Relaxed structures from a DFT study of the etch step CH3Cl(g) → CH3 (on 1 Pd) + Cl (on 3 Pd) (CH3Cl breaking its C-Cl bond) on bare Pd(111)

They can include metastable forms and reference structures, such as a clean host or a free molecule. Learned potentials proposed many of the starting structures, and made any amorphous part.

A slab (Pd64, net moment 25 μB), relaxed in r2SCAN+rVV10 with the first 32 atoms held:
64
Lattice="11.0037 0 0 -5.5019 9.5295 0 0 0 22.5" pbc="T T F"
Pd 0 1.589 6
Pd 2.751 1.589 6
Pd 5.503 1.589 6
Pd 8.254 1.589 6
Pd -1.375 3.971 6
Pd 1.375 3.971 6
Pd 4.127 3.971 6
Pd 6.878 3.971 6
Pd -2.751 6.354 6
Pd 0 6.354 6
Pd 2.751 6.354 6
Pd 5.503 6.354 6
Pd -4.127 8.736 6
Pd -1.376 8.736 6
Pd 1.375 8.736 6
Pd 4.127 8.736 6
Pd 1.375 0.794 8.246
Pd 4.127 0.794 8.246
Pd 6.878 0.794 8.246
Pd 9.629 0.794 8.246
Pd 0 3.177 8.246
Pd 2.751 3.177 8.246
Pd 5.503 3.177 8.246
Pd 8.254 3.177 8.246
Pd -1.375 5.559 8.246
Pd 1.375 5.559 8.246
Pd 4.127 5.559 8.246
Pd 6.878 5.559 8.246
Pd -2.751 7.942 8.246
Pd 0 7.942 8.246
Pd 2.751 7.942 8.246
Pd 5.503 7.942 8.246
Pd 2.754 -0.001 10.475
Pd -1.372 2.381 10.475
Pd 1.378 2.382 10.475
Pd 4.129 2.382 10.475
Pd 6.88 2.381 10.475
Pd -2.748 4.764 10.475
Pd 0.003 4.764 10.476
Pd 2.753 4.763 10.475
Pd 5.504 4.764 10.475
Pd -4.124 7.146 10.474
Pd -1.373 7.147 10.475
Pd 1.379 7.145 10.475
Pd 4.128 7.145 10.474
Pd -5.499 9.528 10.475
Pd 0.003 9.528 10.474
Pd 2.755 9.528 10.475
Pd 0.004 1.586 12.73
Pd 2.755 1.586 12.729
Pd 5.506 1.585 12.727
Pd 8.258 1.586 12.73
Pd -1.371 3.968 12.731
Pd 1.38 3.969 12.731
Pd 4.131 3.968 12.73
Pd 6.882 3.968 12.729
Pd -2.747 6.351 12.728
Pd 0.005 6.352 12.73
Pd 2.755 6.35 12.73
Pd 5.506 6.351 12.727
Pd -4.123 8.732 12.728
Pd -1.371 8.733 12.727
Pd 1.38 8.733 12.729
Pd 4.131 8.732 12.728

A slab (CClH3Pd64, net moment 25 μB), relaxed in r2SCAN+rVV10 with the first 32 atoms held:
69
Lattice="11.0037 0 0 -5.5019 9.5295 0 0 0 22.5" pbc="T T F"
Pd 0 1.589 6
Pd 2.751 1.589 6
Pd 5.503 1.589 6
Pd 8.254 1.589 6
Pd -1.375 3.971 6
Pd 1.375 3.971 6
Pd 4.127 3.971 6
Pd 6.878 3.971 6
Pd -2.751 6.354 6
Pd 0 6.354 6
Pd 2.751 6.354 6
Pd 5.503 6.354 6
Pd -4.127 8.736 6
Pd -1.376 8.736 6
Pd 1.375 8.736 6
Pd 4.127 8.736 6
Pd 1.375 0.794 8.246
Pd 4.127 0.794 8.246
Pd 6.878 0.794 8.246
Pd 9.629 0.794 8.246
Pd 0 3.177 8.246
Pd 2.751 3.177 8.246
Pd 5.503 3.177 8.246
Pd 8.254 3.177 8.246
Pd -1.375 5.559 8.246
Pd 1.375 5.559 8.246
Pd 4.127 5.559 8.246
Pd 6.878 5.559 8.246
Pd -2.751 7.942 8.246
Pd 0 7.942 8.246
Pd 2.751 7.942 8.246
Pd 5.503 7.942 8.246
Pd 0.003 0.001 10.472
Pd 8.253 0 10.473
Pd -1.374 2.382 10.474
Pd 1.376 2.381 10.469
Pd 4.129 2.384 10.47
Pd 6.88 2.381 10.471
Pd -2.748 4.765 10.473
Pd 0.001 4.765 10.471
Pd 2.753 4.764 10.475
Pd 5.505 4.764 10.475
Pd -4.125 7.146 10.473
Pd 1.379 7.147 10.473
Pd 4.129 7.148 10.475
Pd -1.374 7.155 10.489
Pd -2.741 9.524 10.487
Pd -0.006 9.525 10.489
Pd 0.001 1.588 12.73
Pd 2.744 1.603 12.713
Pd 5.512 1.602 12.721
Pd 8.258 1.589 12.73
Pd -1.372 3.966 12.729
Pd 1.378 3.97 12.729
Pd 4.13 3.973 12.731
Pd 6.88 3.969 12.73
Pd -2.756 6.338 12.725
Pd 0.011 6.337 12.723
Pd 2.757 6.35 12.73
Pd 5.502 6.351 12.73
Pd -4.139 8.735 12.722
Pd 1.393 8.735 12.724
Pd 4.13 8.735 12.729
Pd -1.372 8.734 12.789
Cl -1.334 8.685 15.289
H 2.417 0.739 15.455
H 4.036 1.512 15.474
C 3.427 0.696 15.858
H 3.429 0.665 16.944

A slab (CClH3Pd64, net moment 25 μB), relaxed in r2SCAN+rVV10 with the first 32 atoms held:
69
Lattice="11.0037 0 0 -5.5019 9.5295 0 0 0 22.5" pbc="T T F"
Pd 0 1.589 6
Pd 2.751 1.589 6
Pd 5.503 1.589 6
Pd 8.254 1.589 6
Pd -1.375 3.971 6
Pd 1.375 3.971 6
Pd 4.127 3.971 6
Pd 6.878 3.971 6
Pd -2.751 6.354 6
Pd 0 6.354 6
Pd 2.751 6.354 6
Pd 5.503 6.354 6
Pd -4.127 8.736 6
Pd -1.376 8.736 6
Pd 1.375 8.736 6
Pd 4.127 8.736 6
Pd 1.375 0.794 8.246
Pd 4.127 0.794 8.246
Pd 6.878 0.794 8.246
Pd 9.629 0.794 8.246
Pd 0 3.177 8.246
Pd 2.751 3.177 8.246
Pd 5.503 3.177 8.246
Pd 8.254 3.177 8.246
Pd -1.375 5.559 8.246
Pd 1.375 5.559 8.246
Pd 4.127 5.559 8.246
Pd 6.878 5.559 8.246
Pd -2.751 7.942 8.246
Pd 0 7.942 8.246
Pd 2.751 7.942 8.246
Pd 5.503 7.942 8.246
Pd 0.001 0 10.475
Pd 5.505 0 10.472
Pd -1.373 2.383 10.473
Pd 1.377 2.382 10.472
Pd 4.128 2.381 10.475
Pd 6.88 2.381 10.474
Pd -2.75 4.762 10.471
Pd 0.002 4.772 10.488
Pd 2.754 4.764 10.473
Pd 5.504 4.765 10.475
Pd -4.125 7.149 10.47
Pd -1.366 7.142 10.485
Pd 1.371 7.143 10.487
Pd 4.128 7.148 10.471
Pd -2.75 9.528 10.471
Pd 2.753 9.527 10.473
Pd 0.004 1.583 12.729
Pd 2.754 1.586 12.73
Pd 5.505 1.59 12.731
Pd 8.256 1.587 12.728
Pd -1.379 3.957 12.725
Pd 1.387 3.955 12.723
Pd 4.133 3.967 12.729
Pd 6.878 3.967 12.731
Pd -2.766 6.35 12.715
Pd 2.771 6.352 12.722
Pd 5.505 6.352 12.73
Pd -4.124 8.735 12.731
Pd -1.38 8.749 12.717
Pd 1.385 8.747 12.725
Pd 4.133 8.736 12.729
Pd 0.005 6.351 12.783
H -2.084 7.258 15.096
Cl 0.089 6.338 15.3
C -1.471 6.97 15.951
H -1.934 6.167 16.516
H -1.236 7.826 16.575
